Relaxed structures from a DFT study of Ga on C's site in SiC (P63mc)

They can include metastable forms and reference structures, such as a clean host or a free molecule. Learned potentials proposed many of the starting structures, and made any amorphous part.

A periodic cell (C47GaSi48, charge +3, net moment 2 μB), relaxed in HSE06:
96
Lattice="0 0 10.0772 9.2335 5.3309 0 0 10.6619 0" pbc="T T T"
Si 3.09 5.344 0.004
Si 6.154 5.329 0.001
Si 1.547 7.984 0.004
Si 4.605 7.998 0.001
Si 6.15 10.673 0.002
Si 4.635 13.33 0.004
Si 7.69 13.314 0.003
C 1.58 2.69 1.827
C 7.657 8.015 1.826
C 9.23 15.951 1.829
C 0.003 5.327 1.894
C 3.087 5.338 1.888
C 6.159 5.331 1.895
C 1.539 7.993 1.89
C 4.613 8.002 1.886
C 3.075 10.665 1.893
C 6.153 10.661 1.889
C 4.627 13.33 1.889
C 7.697 13.319 1.887
Si 0.001 1.78 2.085
Si 4.618 4.443 2.513
Si 1.552 4.458 2.496
Si 0 7.105 2.513
Si 3.078 7.113 2.504
Si 6.14 7.107 2.491
Si 1.54 9.767 2.49
Si 4.614 9.774 2.511
Si 7.691 9.777 2.487
Si 3.095 12.442 2.495
Si 6.158 12.434 2.504
Si 7.685 15.088 2.495
Ga 0.055 1.783 4.353
C 4.618 4.443 4.412
C 1.571 4.499 4.403
C 3.073 7.131 4.399
C 6.11 7.095 4.402
C 1.532 9.79 4.402
C 4.606 9.775 4.411
C 7.71 9.758 4.401
C 3.127 12.439 4.402
C 6.164 12.415 4.399
C 9.23 12.43 4.412
C 7.653 15.053 4.404
Si 3.113 5.375 5.044
Si 1.534 7.957 5.05
Si 4.558 8.018 5.047
Si 6.114 10.678 5.05
Si 4.665 13.336 5.044
Si 7.68 13.262 5.046
Si 0.013 5.335 5.055
Si 6.137 5.315 5.055
Si 3.081 10.67 5.054
Si 1.864 2.865 5.186
Si 7.333 8.161 5.208
Si 9.182 15.611 5.205
C 0.003 5.333 6.926
C 3.088 5.34 6.924
C 6.152 5.327 6.927
C 1.54 7.992 6.924
C 4.611 8 6.924
C 3.082 10.662 6.926
C 6.153 10.662 6.924
C 4.629 13.329 6.924
C 7.695 13.316 6.925
C 1.573 2.684 6.988
C 7.683 7.999 6.98
C 9.23 15.969 6.988
Si 0.011 3.58 7.567
Si 3.133 3.585 7.596
Si 1.549 6.215 7.568
Si 4.62 6.226 7.569
Si 7.67 6.2 7.575
Si 0.001 8.824 7.599
Si 3.072 8.886 7.568
Si 6.106 8.914 7.596
Si 1.564 11.543 7.565
Si 7.694 11.543 7.569
Si 4.617 11.558 7.568
Si 6.165 14.211 7.569
C 0.003 3.556 9.445
C 7.694 6.218 9.447
C 1.542 11.55 9.445
C 3.115 3.574 9.459
C 1.545 6.213 9.455
C 4.626 6.227 9.455
C 0.003 8.851 9.458
C 3.073 8.887 9.454
C 6.131 8.901 9.454
C 7.695 11.542 9.455
C 4.616 11.556 9.455
C 6.168 14.217 9.455
Si 1.573 2.684 10.009
Si 7.668 8.011 10.009
Si 0 10.629 10.01
Si 0.003 5.333 10.076
Si 3.082 10.662 10.075

A periodic cell (C47GaSi48, charge +2, net moment 3 μB), relaxed in HSE06:
96
Lattice="0 0 10.0772 9.2335 5.3309 0 0 10.6619 0" pbc="T T T"
Si 3.088 5.341 0.003
Si 6.156 5.33 -0.001
Si 1.544 7.983 0.003
Si 4.604 7.999 0.003
Si 6.147 10.672 0.003
Si 4.631 13.33 0.003
Si 7.691 13.314 0.003
C 1.575 2.686 1.833
C 7.659 8.016 1.832
C 0 10.619 1.832
C 4.624 2.669 1.888
C 0.001 5.326 1.893
C 3.085 5.334 1.888
C 6.16 5.332 1.894
C 1.539 7.988 1.887
C 4.611 8 1.887
C 3.075 10.663 1.893
C 6.149 10.665 1.886
C 7.696 13.319 1.887
Si 9.232 7.107 2.131
Si 4.619 4.443 2.515
Si 1.548 4.453 2.501
Si 0 7.104 2.515
Si 3.078 7.108 2.511
Si 6.14 7.11 2.502
Si 1.544 9.758 2.501
Si 4.614 9.774 2.515
Si 7.684 9.785 2.501
Si 3.092 12.44 2.501
Si 6.156 12.437 2.511
Si 7.689 15.089 2.502
Ga -0.001 1.776 4.404
C 4.625 4.447 4.412
C 1.567 4.491 4.405
C 0 7.099 4.412
C 3.078 7.109 4.403
C 6.099 7.109 4.407
C 1.571 9.722 4.405
C 4.61 9.777 4.412
C 7.666 9.825 4.405
C 3.135 12.437 4.405
C 6.157 12.437 4.403
C 7.668 15.054 4.407
Si 0.001 5.336 5.047
Si 6.153 5.329 5.048
Si 3.116 5.365 5.043
Si 1.55 7.944 5.043
Si 4.567 8.012 5.042
Si 3.083 10.659 5.047
Si 6.117 10.697 5.043
Si 4.666 13.342 5.043
Si 7.684 13.276 5.042
Si 1.843 2.84 5.167
Si 7.394 8.172 5.165
Si 0.003 10.312 5.165
C 0.001 5.332 6.924
C 3.088 5.337 6.926
C 6.156 5.33 6.924
C 1.541 7.985 6.926
C 4.608 8.001 6.926
C 3.08 10.661 6.924
C 6.147 10.668 6.926
C 4.628 13.332 6.926
C 7.695 13.316 6.926
C 1.569 2.681 6.982
C 7.667 8.013 6.982
C 0.002 10.629 6.981
Si 0.002 3.574 7.561
Si 3.127 3.581 7.591
Si 1.546 6.212 7.565
Si 4.622 6.227 7.565
Si 7.679 6.209 7.561
Si 0.002 8.831 7.59
Si 3.071 8.883 7.565
Si 6.112 8.911 7.59
Si 1.558 11.54 7.561
Si 7.691 11.543 7.565
Si 4.615 11.558 7.565
Si 6.166 14.214 7.565
C 0.002 3.556 9.444
C 7.695 6.219 9.444
C 1.542 11.55 9.444
C 3.109 3.571 9.458
C 1.544 6.211 9.454
C 4.624 6.226 9.455
C 0.002 8.851 9.456
C 3.071 8.886 9.454
C 6.128 8.902 9.456
C 7.694 11.542 9.454
C 4.613 11.557 9.454
C 6.166 14.217 9.455
Si 1.567 2.68 10.017
Si 7.668 8.012 10.016
Si 0.001 10.63 10.016
Si 0.001 5.331 10.076
Si 3.08 10.661 10.076

A periodic cell (C47GaSi48, charge +1, net moment 2 μB), relaxed in HSE06:
96
Lattice="0 0 10.0772 9.2335 5.3309 0 0 10.6619 0" pbc="T T T"
Si 0.001 5.327 0
Si 3.091 5.34 0.004
Si 6.161 5.333 0.002
Si 1.542 7.981 0.005
Si 4.604 8.002 0.005
Si 3.076 10.664 0
Si 6.145 10.671 0.004
Si 4.632 13.333 0.004
Si 7.694 13.312 0.005
C 1.594 2.696 1.791
C 7.647 8.025 1.794
C 0.002 10.605 1.795
C 0.001 5.323 1.894
C 3.088 5.336 1.889
C 6.163 5.335 1.895
C 1.54 7.987 1.889
C 4.61 8.002 1.89
C 3.072 10.665 1.893
C 6.148 10.666 1.889
C 4.627 13.332 1.889
C 7.696 13.318 1.89
Si 0.005 1.78 2.161
Si 3.08 1.787 2.496
Si 1.55 4.439 2.496
Si 4.623 4.445 2.515
Si 0 7.1 2.516
Si 3.078 7.108 2.513
Si 6.154 7.118 2.499
Si 1.531 9.766 2.498
Si 4.611 9.777 2.516
Si 7.684 9.769 2.498
Si 6.157 12.438 2.513
Si 7.704 15.097 2.499
Ga 9.228 7.104 4.335
C 4.625 4.447 4.412
C 1.563 4.48 4.406
C 0 7.097 4.412
C 3.077 7.11 4.405
C 6.109 7.111 4.409
C 1.561 9.731 4.408
C 4.608 9.777 4.412
C 7.669 9.812 4.408
C 3.124 12.439 4.406
C 6.157 12.436 4.405
C 7.675 15.062 4.409
Si 0 5.33 5.042
Si 6.157 5.33 5.043
Si 3.11 5.358 5.04
Si 1.546 7.954 5.042
Si 4.576 8.01 5.04
Si 3.078 10.661 5.042
Si 6.123 10.688 5.041
Si 4.657 13.34 5.04
Si 7.687 13.285 5.04
Si 1.81 2.82 5.188
Si 7.428 8.15 5.194
Si 0.001 10.353 5.194
C 0.001 5.33 6.923
C 3.089 5.338 6.923
C 6.156 5.33 6.923
C 1.54 7.982 6.925
C 4.605 8.001 6.924
C 3.078 10.661 6.923
C 6.145 10.669 6.925
C 4.629 13.331 6.923
C 7.694 13.313 6.924
C 1.578 2.687 7.004
C 7.653 8.02 7.012
C 0 10.612 7.012
Si 0 3.571 7.569
Si 3.129 3.582 7.592
Si 1.546 6.211 7.564
Si 4.622 6.228 7.563
Si 7.681 6.21 7.57
Si 0.001 8.827 7.596
Si 3.069 8.883 7.564
Si 6.108 8.913 7.595
Si 1.555 11.54 7.569
Si 7.69 11.542 7.564
Si 4.614 11.559 7.564
Si 6.167 14.214 7.563
C 0.003 3.558 9.444
C 3.121 3.578 9.449
C 7.694 6.218 9.445
C 1.545 11.549 9.444
C 1.546 6.209 9.455
C 4.626 6.229 9.455
C 0.002 8.838 9.453
C 3.069 8.887 9.455
C 6.117 8.909 9.452
C 7.692 11.54 9.455
C 4.612 11.56 9.455
C 6.17 14.218 9.455
Si 1.575 2.685 10.014
Si 7.662 8.016 10.016
Si 0.002 10.623 10.016

A periodic cell (C47GaSi48, charge -1), relaxed in HSE06:
96
Lattice="0 0 10.0772 9.2335 5.3309 0 0 10.6619 0" pbc="T T T"
Si 4.631 2.675 0.006
Si 0.001 5.32 0.002
Si 3.094 5.337 0.006
Si 6.166 5.336 0.002
Si 1.539 7.98 0.006
Si 4.604 8.006 0.006
Si 3.069 10.667 0.002
Si 6.142 10.669 0.006
Si 7.697 13.311 0.006
C 1.585 2.691 1.8
C 7.647 8.023 1.798
C 0 10.607 1.798
C 4.627 2.671 1.888
C 0 5.32 1.893
C 3.088 5.336 1.888
C 6.165 5.335 1.893
C 1.54 7.983 1.888
C 4.606 8.002 1.888
C 3.069 10.666 1.893
C 6.145 10.668 1.888
C 7.695 13.315 1.888
Si 9.231 7.106 2.244
Si 3.077 1.789 2.516
Si 1.55 4.434 2.516
Si 4.624 4.446 2.522
Si -0.001 7.097 2.522
Si 3.077 7.106 2.525
Si 6.154 7.121 2.516
Si 1.527 9.764 2.516
Si 4.607 9.777 2.522
Si 7.681 9.767 2.516
Si 6.155 12.439 2.525
Si 7.706 15.096 2.516
Ga 0 1.776 4.415
C 1.593 4.515 4.411
C 4.631 4.45 4.414
C 0 7.09 4.414
C 3.079 7.106 4.411
C 6.066 7.121 4.411
C 1.577 9.684 4.411
C 4.602 9.781 4.414
C 7.636 9.85 4.41
C 3.17 12.448 4.411
C 6.156 12.44 4.411
C 7.661 15.02 4.411
Si 0 5.314 5.028
Si 6.172 5.34 5.028
Si 3.112 5.362 5.035
Si 1.551 7.948 5.035
Si 4.574 8.01 5.035
Si 3.065 10.668 5.029
Si 6.12 10.695 5.035
Si 4.663 13.341 5.035
Si 7.686 13.283 5.034
Si 1.755 2.788 5.131
Si 7.482 8.123 5.131
Si 0.005 10.413 5.131
C 0.001 5.325 6.92
C 3.095 5.34 6.926
C 6.161 5.333 6.919
C 1.541 7.976 6.927
C 4.602 8.005 6.927
C 3.074 10.664 6.92
C 6.141 10.672 6.927
C 4.634 13.336 6.926
C 7.696 13.309 6.927
C 1.595 2.696 7.006
C 7.642 8.028 7.005
C 0.002 10.599 7.005
Si 7.697 6.219 7.549
Si 0.002 3.554 7.55
Si 3.12 3.577 7.585
Si 1.547 6.206 7.558
Si 4.626 6.23 7.557
Si 0.003 8.838 7.585
Si 3.066 8.885 7.558
Si 6.118 8.908 7.585
Si 7.69 11.538 7.558
Si 1.542 11.55 7.55
Si 4.611 11.562 7.558
Si 6.171 14.217 7.557
C 0.002 3.556 9.439
C 7.695 6.219 9.439
C 1.543 11.549 9.44
C 3.123 3.579 9.453
C 1.546 6.206 9.454
C 4.628 6.231 9.454
C 0.003 8.835 9.453
C 3.066 8.888 9.454
C 6.114 8.911 9.453
C 7.692 11.538 9.454
C 4.609 11.561 9.454
C 6.172 14.219 9.454
Si 1.57 2.683 10.026
Si 7.665 8.014 10.025
Si 0.001 10.626 10.025

A periodic cell (C47GaSi48, charge +5), relaxed in HSE06:
96
Lattice="0 0 10.0772 9.2335 5.3309 0 0 10.6619 0" pbc="T T T"
C 1.546 2.668 1.896
C 4.617 2.666 1.867
C 3.079 5.327 1.867
C 6.15 5.324 1.882
C 1.536 7.993 1.867
C 4.616 7.997 1.867
C 7.684 7.998 1.898
C -0.001 10.647 1.898
C 3.082 10.658 1.881
C 6.153 10.658 1.866
C 9.232 10.664 1.882
C 7.696 13.322 1.868
Si 9.232 7.104 2.21
Si 4.609 4.437 2.495
Si 1.541 4.467 2.477
Si 3.076 7.106 2.477
Si 6.126 7.094 2.478
Si 1.56 9.753 2.477
Si 4.621 9.767 2.495
Si 7.688 9.797 2.477
Si 3.103 12.427 2.477
Si 6.154 12.435 2.477
Si 9.232 12.442 2.495
Si 7.671 15.082 2.479
C 4.617 4.441 4.399
C 1.548 4.494 4.379
C 3.075 7.11 4.376
C 6.101 7.086 4.381
C 1.582 9.737 4.379
C 4.615 9.771 4.399
C 7.686 9.825 4.379
C 3.129 12.418 4.378
C 6.157 12.432 4.376
C 9.232 12.435 4.399
C 7.652 15.064 4.381
Si 0 5.348 5.041
Si 6.139 5.318 5.042
Si 3.122 5.376 5.027
Si 1.554 7.933 5.03
Si 4.551 8.01 5.027
Si 3.096 10.65 5.04
Si 6.109 10.705 5.03
Si 4.679 13.339 5.028
Si 7.675 13.26 5.028
Si 1.96 2.907 5.077
Si 7.282 8.231 5.071
Si 0 10.183 5.072
Ga 0.002 1.775 5.705
C 0 0.025 6.902
C 1.515 2.65 6.899
C 0 5.349 6.914
C 3.076 5.332 6.906
C 6.138 5.318 6.915
C 1.542 7.996 6.908
C 4.615 7.989 6.906
C 7.718 7.979 6.902
C 3.095 10.649 6.913
C 6.159 10.66 6.908
C 4.618 13.321 6.907
C 7.69 13.325 6.907
Si 0 3.645 7.612
Si 3.146 3.591 7.574
Si 1.546 6.223 7.562
Si 4.61 6.22 7.562
Si 7.615 6.17 7.613
Si 0 8.81 7.573
Si 3.081 8.874 7.561
Si 6.094 8.917 7.573
Si 1.62 11.501 7.611
Si 4.626 11.55 7.561
Si 7.688 11.553 7.561
Si 6.155 14.205 7.562
C 3.078 3.552 9.441
C 1.539 6.218 9.44
C 4.617 6.216 9.44
C 0.001 8.884 9.439
C 3.079 8.883 9.44
C 6.157 8.882 9.44
C 4.618 11.548 9.44
C 7.696 11.549 9.44
C 6.157 14.214 9.441
C 0 3.555 9.461
C 7.693 6.215 9.46
C 1.543 11.547 9.46
Si 1.55 2.67 10.042
Si 7.682 8 10.043
Si 0 10.645 10.043
Si 3.076 5.341 10.062
Si 6.136 5.317 10.074
Si 0 5.351 10.073
Si 1.549 7.99 10.063
Si 4.608 7.988 10.063
Si 3.098 10.648 10.073
Si 6.156 10.67 10.062
Si 4.626 13.319 10.062
Si 7.685 13.32 10.063

A periodic cell (C47GaSi48, charge +1), relaxed in HSE06:
96
Lattice="0 0 10.0772 9.2335 5.3309 0 0 10.6619 0" pbc="T T T"
Si 0.004 5.325 0
Si 3.096 5.342 0.006
Si 6.159 5.331 0.004
Si 1.542 7.986 0.006
Si 4.607 8.004 0.003
Si 6.15 10.668 0.006
Si 4.637 13.335 0.006
Si 7.697 13.312 0.003
C 1.596 2.697 1.788
C 7.649 8.013 1.795
C 9.226 15.938 1.791
C 0.003 5.321 1.894
C 3.09 5.343 1.89
C 6.16 5.332 1.894
C 1.537 7.995 1.895
C 4.611 8.003 1.887
C 3.071 10.668 1.893
C 6.155 10.657 1.894
C 4.634 13.329 1.89
C 7.697 13.315 1.886
Si 0.009 1.776 2.172
Si 3.086 1.792 2.503
Si 1.557 4.443 2.504
Si 4.62 4.443 2.517
Si 3.077 7.117 2.513
Si 6.151 7.112 2.497
Si 7.695 9.749 2.493
Si 1.519 9.783 2.492
Si 4.609 9.776 2.515
Si 6.162 12.43 2.513
Si 9.232 12.43 2.515
Si 7.696 15.093 2.497
Ga 0.084 1.815 4.336
C 4.614 4.441 4.411
C 1.598 4.525 4.406
C 6.071 7.09 4.406
C 3.062 7.151 4.405
C 7.721 9.706 4.409
C 1.493 9.828 4.407
C 4.599 9.776 4.412
C 6.176 12.397 4.405
C 9.226 12.423 4.412
C 3.166 12.452 4.406
C 7.629 15.026 4.405
Si 0.024 5.312 5.042
Si 6.128 5.312 5.043
Si 3.104 5.383 5.038
Si 1.515 7.986 5.044
Si 4.559 8.018 5.044
Si 6.132 10.648 5.044
Si 3.069 10.693 5.042
Si 4.668 13.325 5.038
Si 7.679 13.262 5.043
Si 1.799 2.829 5.165
Si 7.402 8.041 5.206
Si 9.114 15.718 5.197
C 0.005 5.327 6.922
C 3.094 5.348 6.924
C 6.153 5.328 6.924
C 1.538 7.995 6.922
C 4.608 8.005 6.926
C 3.077 10.667 6.921
C 6.154 10.659 6.923
C 4.639 13.331 6.924
C 7.697 13.312 6.926
C 1.603 2.703 7.015
C 7.663 8.002 7.008
C 9.222 15.959 7.005
Si 0.019 3.565 7.563
Si 3.134 3.585 7.592
Si 1.549 6.214 7.561
Si 4.621 6.231 7.566
Si 7.673 6.204 7.585
Si 0.001 8.833 7.594
Si 3.07 8.891 7.563
Si 6.114 8.909 7.596
Si 7.697 11.538 7.564
Si 1.556 11.559 7.56
Si 4.618 11.56 7.561
Si 6.168 14.211 7.566
C 0.005 3.557 9.441
C 7.69 6.215 9.45
C 0.004 8.843 9.448
C 1.544 11.551 9.439
C 3.132 3.584 9.452
C 1.548 6.213 9.455
C 4.629 6.232 9.455
C 3.071 8.889 9.454
C 6.125 8.906 9.45
C 7.695 11.539 9.454
C 4.617 11.559 9.455
C 6.174 14.217 9.455
Si 1.583 2.69 10.014
Si 7.668 8.011 10.017
Si 0.001 10.627 10.015
Si 3.075 10.667 10.076

A periodic cell (C47GaSi48, charge +2, net moment 1 μB), relaxed in HSE06:
96
Lattice="0 0 10.0772 9.2335 5.3309 0 0 10.6619 0" pbc="T T T"
Si 6.159 5.326 0.001
Si 1.546 7.98 0.005
Si 4.608 7.997 0.003
Si 6.151 10.665 0.004
Si 7.697 13.308 0.004
C 1.613 2.703 1.772
C 7.662 8.013 1.801
C 0.003 10.615 1.802
C 0.006 5.32 1.89
C 3.095 5.339 1.883
C 6.165 5.33 1.894
C 1.543 7.991 1.893
C 4.619 7.998 1.887
C 3.077 10.663 1.89
C 6.159 10.657 1.892
C 4.637 13.328 1.883
C 7.702 13.317 1.888
Si 0.041 1.795 2.135
Si 3.094 1.786 2.481
Si 1.56 4.444 2.482
Si 4.625 4.441 2.508
Si 0.003 7.098 2.511
Si 3.083 7.112 2.505
Si 6.159 7.109 2.491
Si 1.53 9.775 2.489
Si 4.615 9.772 2.51
Si 7.697 9.755 2.488
Si 6.165 12.43 2.505
Si 7.702 15.095 2.494
Ga 0.033 1.774 4.311
C 4.617 4.437 4.407
C 1.573 4.489 4.394
C 3.067 7.131 4.399
C 6.104 7.089 4.405
C 7.715 9.725 4.405
C 1.513 9.804 4.406
C 4.603 9.769 4.409
C 3.129 12.437 4.394
C 6.168 12.403 4.399
C 9.228 12.421 4.41
C 7.652 15.047 4.406
Si 0.013 5.319 5.046
Si 6.136 5.311 5.047
Si 3.108 5.369 5.035
Si 1.523 7.967 5.046
Si 4.564 8.01 5.043
Si 3.075 10.669 5.045
Si 6.124 10.656 5.046
Si 4.665 13.325 5.036
Si 7.681 13.264 5.043
Si 1.841 2.842 5.167
Si 7.381 8.096 5.228
Si 9.159 15.668 5.227
C 0.003 5.325 6.92
C 3.088 5.337 6.915
C 6.153 5.322 6.923
C 1.538 7.986 6.923
C 4.608 7.996 6.923
C 3.079 10.658 6.92
C 6.152 10.655 6.922
C 4.632 13.322 6.915
C 7.695 13.308 6.924
C 1.572 2.678 6.978
C 7.66 8 7.014
C 9.225 15.946 7.018
Si 0.006 3.568 7.564
Si 3.134 3.58 7.579
Si 1.547 6.209 7.562
Si 4.621 6.222 7.564
Si 7.671 6.196 7.586
Si 0 8.819 7.605
Si 3.07 8.881 7.564
Si 6.106 8.907 7.603
Si 1.558 11.537 7.563
Si 7.693 11.535 7.565
Si 4.617 11.552 7.561
Si 6.166 14.206 7.564
C 0.008 3.552 9.437
C 3.126 3.575 9.434
C 1.547 11.548 9.437
C 1.548 6.209 9.452
C 4.629 6.226 9.452
C 7.692 6.211 9.451
C 0.005 8.839 9.457
C 3.073 8.883 9.453
C 6.126 8.901 9.455
C 7.696 11.536 9.453
C 4.618 11.553 9.452
C 6.173 14.212 9.452
Si 1.586 2.686 9.998
Si 7.67 8.007 10.013
Si 0.003 10.624 10.014
Si 0.005 5.324 10.072
Si 3.095 5.338 10.073
Si 3.08 10.66 10.072
Si 4.637 13.329 10.073

A periodic cell (C47GaSi48, charge +4, net moment 1 μB), relaxed in DD-RSH-CAM:
96
Lattice="0 0 10.0772 9.2335 5.3309 0 0 10.6619 0" pbc="T T T"
Si 3.092 5.346 0
Si 1.553 7.983 0.002
Si 4.607 7.998 0.002
Si 6.153 10.676 0.001
Si 4.64 13.328 0
Si 7.693 13.313 0.003
C 1.593 2.695 1.81
C 7.663 8.02 1.822
C 0.007 10.621 1.825
C 0.007 5.329 1.892
C 3.091 5.336 1.887
C 6.165 5.333 1.894
C 1.544 7.992 1.887
C 4.62 8.001 1.887
C 3.082 10.664 1.891
C 6.157 10.664 1.886
C 4.63 13.332 1.886
C 7.702 13.323 1.889
Si 0.016 1.786 2.029
Si 4.624 4.444 2.505
Si 1.553 4.454 2.477
Si 0.006 7.107 2.507
Si 3.083 7.112 2.495
Si 6.149 7.11 2.484
Si 1.55 9.764 2.482
Si 4.621 9.775 2.507
Si 7.693 9.783 2.482
Si 3.097 12.441 2.476
Si 6.163 12.437 2.495
Si 7.695 15.094 2.484
Ga 9.231 7.091 4.293
C 4.629 4.446 4.407
C 1.538 4.45 4.393
C 0.003 7.1 4.409
C 3.081 7.116 4.392
C 6.152 7.101 4.399
C 1.555 9.777 4.396
C 4.614 9.776 4.408
C 7.707 9.78 4.396
C 3.084 12.428 4.392
C 6.163 12.43 4.392
C 7.689 15.099 4.4
Si 3.126 5.366 5.044
Si 1.546 7.942 5.05
Si 4.568 8.018 5.046
Si 6.114 10.692 5.049
Si 4.672 13.347 5.045
Si 7.691 13.27 5.046
Si 0.004 5.341 5.058
Si 6.151 5.325 5.06
Si 3.091 10.656 5.058
Si 1.938 2.894 5.231
Si 7.326 8.21 5.232
Si 0.003 10.227 5.238
C 0.005 5.336 6.924
C 3.088 5.336 6.918
C 6.156 5.327 6.926
C 1.544 7.99 6.922
C 4.614 7.998 6.92
C 3.087 10.659 6.924
C 6.155 10.665 6.921
C 4.629 13.328 6.918
C 7.698 13.319 6.921
C 1.551 2.669 6.975
C 7.683 8.004 6.989
C 0.005 10.64 6.994
Si 0.002 3.588 7.571
Si 3.147 3.59 7.598
Si 1.549 6.215 7.569
Si 4.625 6.227 7.569
Si 7.671 6.202 7.575
Si 0.005 8.815 7.605
Si 3.077 8.883 7.569
Si 6.102 8.918 7.602
Si 1.573 11.53 7.572
Si 7.695 11.545 7.569
Si 4.621 11.555 7.569
Si 6.17 14.213 7.569
C 0.008 3.557 9.443
C 7.698 6.219 9.446
C 1.548 11.551 9.444
C 3.118 3.574 9.451
C 1.549 6.213 9.452
C 4.628 6.227 9.453
C 0.006 8.848 9.459
C 3.077 8.887 9.453
C 6.13 8.904 9.456
C 7.699 11.543 9.453
C 4.619 11.557 9.452
C 6.171 14.217 9.453
Si 1.579 2.686 9.994
Si 7.669 8.015 9.999
Si 0.005 10.626 10
Si 0.006 5.336 10.073
Si 6.157 5.328 10.075
Si 3.088 10.66 10.072

A periodic cell (C47GaSi48, charge +3, net moment 2 μB), relaxed in DD-RSH-CAM:
96
Lattice="0 0 10.0772 9.2335 5.3309 0 0 10.6619 0" pbc="T T T"
Si 3.091 5.344 0.004
Si 6.154 5.329 0.001
Si 1.547 7.984 0.004
Si 4.604 7.998 0.002
Si 6.15 10.673 0.002
Si 4.635 13.33 0.004
Si 7.69 13.313 0.003
C 1.582 2.691 1.826
C 7.655 8.015 1.824
C 9.23 15.949 1.828
C 0.002 5.327 1.894
C 3.087 5.338 1.888
C 6.159 5.331 1.895
C 1.539 7.993 1.89
C 4.613 8.002 1.886
C 3.075 10.665 1.894
C 6.153 10.661 1.889
C 4.627 13.33 1.889
C 7.697 13.319 1.887
Si 0.001 1.78 2.078
Si 4.618 4.442 2.513
Si 1.552 4.458 2.496
Si 0 7.105 2.513
Si 3.078 7.113 2.504
Si 6.14 7.107 2.491
Si 1.54 9.767 2.489
Si 4.614 9.774 2.511
Si 7.69 9.777 2.487
Si 3.095 12.442 2.495
Si 6.158 12.434 2.504
Si 7.685 15.088 2.495
Ga 0.054 1.784 4.353
C 4.618 4.443 4.412
C 1.571 4.501 4.402
C 3.074 7.131 4.398
C 6.109 7.094 4.402
C 1.533 9.79 4.402
C 4.606 9.775 4.411
C 7.71 9.759 4.4
C 3.129 12.438 4.402
C 6.164 12.415 4.398
C 9.23 12.43 4.412
C 7.652 15.052 4.404
Si 3.113 5.376 5.044
Si 1.534 7.956 5.049
Si 4.557 8.018 5.047
Si 6.113 10.679 5.05
Si 4.666 13.335 5.044
Si 7.679 13.262 5.046
Si 0.013 5.335 5.055
Si 6.137 5.316 5.055
Si 3.081 10.67 5.054
Si 1.87 2.868 5.188
Si 7.327 8.164 5.211
Si 9.183 15.604 5.208
C 0.003 5.334 6.926
C 3.088 5.34 6.923
C 6.152 5.327 6.927
C 1.54 7.992 6.924
C 4.611 8 6.924
C 3.082 10.662 6.926
C 6.153 10.662 6.924
C 4.629 13.329 6.923
C 7.695 13.316 6.925
C 1.573 2.684 6.99
C 7.683 7.999 6.982
C 9.23 15.969 6.99
Si 0.011 3.58 7.567
Si 3.134 3.585 7.597
Si 1.549 6.214 7.568
Si 4.62 6.226 7.569
Si 7.669 6.199 7.575
Si 0.001 8.823 7.6
Si 3.072 8.886 7.568
Si 6.106 8.914 7.597
Si 1.565 11.543 7.566
Si 7.694 11.543 7.569
Si 4.617 11.558 7.568
Si 6.165 14.211 7.569
C 0.003 3.556 9.445
C 7.694 6.218 9.448
C 1.542 11.551 9.445
C 3.116 3.575 9.459
C 1.545 6.213 9.456
C 4.626 6.227 9.455
C 0.003 8.849 9.458
C 3.073 8.887 9.455
C 6.129 8.902 9.454
C 7.695 11.542 9.455
C 4.615 11.557 9.455
C 6.168 14.217 9.455
Si 1.574 2.685 10.008
Si 7.667 8.012 10.007
Si 0 10.627 10.009
Si 0.003 5.333 10.076
Si 3.081 10.662 10.075

A periodic cell (C47GaSi48, charge +2, net moment 3 μB), relaxed in DD-RSH-CAM:
96
Lattice="0 0 10.0772 9.2335 5.3309 0 0 10.6619 0" pbc="T T T"
Si 3.088 5.341 0.004
Si 6.156 5.33 -0.001
Si 1.544 7.982 0.003
Si 4.604 7.999 0.003
Si 6.147 10.672 0.003
Si 4.632 13.33 0.004
Si 7.691 13.313 0.003
C 1.577 2.686 1.832
C 7.657 8.017 1.83
C 0 10.618 1.83
C 4.624 2.669 1.888
C 0.001 5.326 1.893
C 3.086 5.334 1.888
C 6.16 5.332 1.894
C 1.539 7.988 1.887
C 4.611 8 1.887
C 3.075 10.663 1.893
C 6.149 10.665 1.886
C 7.696 13.319 1.887
Si 9.232 7.106 2.123
Si 4.619 4.443 2.516
Si 1.548 4.453 2.501
Si 0 7.104 2.516
Si 3.077 7.108 2.512
Si 6.14 7.11 2.502
Si 1.544 9.758 2.5
Si 4.614 9.774 2.515
Si 7.684 9.784 2.501
Si 3.092 12.44 2.501
Si 6.155 12.437 2.512
Si 7.689 15.089 2.502
Ga 0 1.776 4.404
C 4.625 4.446 4.412
C 1.567 4.493 4.405
C 0 7.099 4.412
C 3.078 7.11 4.403
C 6.098 7.108 4.407
C 1.572 9.721 4.405
C 4.61 9.777 4.412
C 7.666 9.827 4.405
C 3.137 12.436 4.405
C 6.157 12.437 4.403
C 7.667 15.053 4.407
Si 0.001 5.336 5.047
Si 6.153 5.328 5.048
Si 3.116 5.366 5.042
Si 1.551 7.944 5.043
Si 4.567 8.012 5.042
Si 3.083 10.659 5.047
Si 6.117 10.697 5.043
Si 4.667 13.342 5.043
Si 7.683 13.275 5.042
Si 1.849 2.843 5.17
Si 7.389 8.175 5.167
Si 0.004 10.306 5.167
C 0.001 5.332 6.924
C 3.088 5.337 6.925
C 6.155 5.33 6.925
C 1.541 7.985 6.926
C 4.608 8.001 6.925
C 3.08 10.661 6.924
C 6.147 10.668 6.926
C 4.628 13.331 6.925
C 7.695 13.316 6.925
C 1.569 2.682 6.984
C 7.667 8.013 6.984
C 0.002 10.628 6.984
Si 0.002 3.575 7.561
Si 3.127 3.581 7.592
Si 1.546 6.212 7.565
Si 4.622 6.228 7.565
Si 7.679 6.209 7.561
Si 0.002 8.831 7.591
Si 3.071 8.883 7.565
Si 6.111 8.912 7.591
Si 1.559 11.539 7.561
Si 7.691 11.543 7.565
Si 4.615 11.558 7.565
Si 6.166 14.214 7.565
C 0.002 3.556 9.445
C 7.695 6.219 9.444
C 1.542 11.55 9.444
C 3.11 3.572 9.458
C 1.544 6.211 9.455
C 4.625 6.227 9.455
C 0.002 8.849 9.456
C 3.071 8.887 9.455
C 6.127 8.903 9.456
C 7.694 11.542 9.455
C 4.613 11.558 9.455
C 6.167 14.217 9.455
Si 1.568 2.681 10.016
Si 7.667 8.012 10.015
Si 0.001 10.629 10.015
Si 0.001 5.331 10.076
Si 3.079 10.661 10.076
